Relaxed surfaces of Zr25SeS19O30 (I4)

Miller indices refer to the conventional cell with roughly a = 8.0 Å, c = 30.6 Å. A slab's termination, or an adsorbate's site, needn't be the most stable one. Unless it was free, the lattice is the bulk crystal's, which may come from another functional.

A (001) slab (30 O, 19 S, 1 Se and 25 Zr atoms), relaxed in r2SCAN with the first 25 atoms held:
75
Lattice="8.0551 0 0 0 8.0551 0 0 0 28.7203" pbc="T T F"
S 2.416 0.805 12.247
S 7.25 2.416 12.247
S 4.028 4.028 12.246
S 0.805 5.639 12.247
S 5.639 7.25 12.247
S 0 0 13.886
S 4.833 1.611 13.887
S 1.611 3.222 13.887
S 6.444 4.833 13.887
S 3.222 6.444 13.887
Zr 2.416 0.805 15.005
Zr 7.251 2.416 15.005
Zr 4.028 4.028 15.004
Zr 0.805 5.639 15.005
Zr 5.639 7.251 15.005
O 4.028 0 16.263
O 6.445 0.805 16.262
O 0.805 1.61 16.262
O 3.221 2.417 16.262
O 5.639 3.221 16.262
O 0 4.028 16.263
O 2.417 4.834 16.262
O 4.834 5.639 16.262
O 7.25 6.445 16.262
O 1.61 7.25 16.262
S 0 0 7.402
S 4.833 1.611 7.402
S 1.611 3.222 7.402
S 6.444 4.833 7.402
S 3.222 6.444 7.402
Zr 2.417 0.806 8.64
Zr 7.249 2.417 8.64
Zr 4.028 4.028 8.639
Zr 0.806 5.639 8.64
Zr 5.639 7.249 8.64
O 4.028 0 9.882
O 6.444 0.805 9.882
O 0.805 1.611 9.882
O 3.222 2.416 9.882
O 5.639 3.222 9.882
O 0 4.028 9.882
O 2.416 4.833 9.882
O 4.833 5.639 9.882
O 7.25 6.444 9.882
O 1.611 7.25 9.882
Zr 0 0 11.126
Zr 4.833 1.611 11.126
Zr 1.611 3.222 11.126
Zr 6.444 4.833 11.126
Zr 3.222 6.444 11.126
Zr 0 0 17.545
Zr 4.837 1.612 17.524
Zr 1.612 3.218 17.524
Zr 6.443 4.837 17.524
Zr 3.218 6.443 17.524
O 4.028 0 18.781
O 6.443 0.803 18.803
O 0.803 1.612 18.803
O 3.22 2.418 18.781
O 5.637 3.22 18.781
O 0 4.028 18.781
O 2.418 4.835 18.781
O 4.835 5.637 18.781
O 7.252 6.443 18.803
O 1.612 7.252 18.803
Zr 2.441 0.819 20.037
Zr 7.236 2.441 20.037
Zr 4.028 4.028 20.048
Zr 0.819 5.615 20.037
Zr 5.615 7.236 20.037
S 4.787 1.62 21.276
S 1.62 3.268 21.276
S 6.435 4.787 21.276
S 3.268 6.435 21.276
Se 0 0 21.453

A (001) slab (30 O, 19 S, 1 Se and 25 Zr atoms), relaxed in r2SCAN with the first 25 atoms held:
75
Lattice="8.0551 0 0 0 8.0551 0 0 0 28.6962" pbc="T T F"
O 4.028 0 12.404
O 6.442 0.81 12.407
O 0.81 1.614 12.407
O 3.229 2.418 12.408
O 5.637 3.229 12.408
O 0 4.028 12.404
O 2.418 4.826 12.408
O 4.826 5.637 12.408
O 7.245 6.442 12.407
O 1.614 7.245 12.407
Zr 2.44 0.815 13.664
Zr 7.24 2.44 13.664
Zr 4.028 4.028 13.674
Zr 0.815 5.615 13.664
Zr 5.615 7.24 13.664
Se 0 0 14.835
S 4.835 1.614 14.794
S 1.614 3.22 14.794
S 6.441 4.835 14.794
S 3.22 6.441 14.794
S 4.028 4.028 16.449
S 2.433 0.811 16.457
S 7.244 2.433 16.457
S 0.811 5.622 16.457
S 5.622 7.244 16.457
S 0 0 7.389
S 4.833 1.611 7.39
S 1.611 3.222 7.39
S 6.444 4.833 7.39
S 3.222 6.444 7.39
Zr 2.416 0.804 8.629
Zr 7.251 2.416 8.629
Zr 4.028 4.028 8.628
Zr 0.804 5.639 8.629
Zr 5.639 7.251 8.629
O 4.028 0 9.881
O 6.445 0.805 9.879
O 0.805 1.61 9.879
O 3.222 2.416 9.88
O 5.639 3.222 9.88
O 0 4.028 9.881
O 2.416 4.834 9.88
O 4.834 5.639 9.88
O 7.25 6.445 9.879
O 1.61 7.25 9.879
Zr 4.84 1.612 11.138
Zr 1.612 3.215 11.138
Zr 6.443 4.84 11.138
Zr 3.215 6.443 11.138
Zr 0 0 11.151
Zr 0 0 17.635
Zr 4.833 1.612 17.571
Zr 1.612 3.222 17.571
Zr 6.443 4.833 17.571
Zr 3.222 6.443 17.571
O 4.028 0 18.824
O 6.438 0.808 18.833
O 0.808 1.617 18.833
O 3.223 2.417 18.822
O 5.638 3.223 18.822
O 0 4.028 18.824
O 2.417 4.832 18.822
O 4.832 5.638 18.822
O 7.247 6.438 18.833
O 1.617 7.247 18.833
Zr 2.426 0.808 20.071
Zr 7.247 2.426 20.071
Zr 4.028 4.028 20.061
Zr 0.808 5.629 20.071
Zr 5.629 7.247 20.071
S 0 0 21.305
S 4.823 1.61 21.307
S 1.61 3.233 21.307
S 6.445 4.823 21.307
S 3.233 6.445 21.307
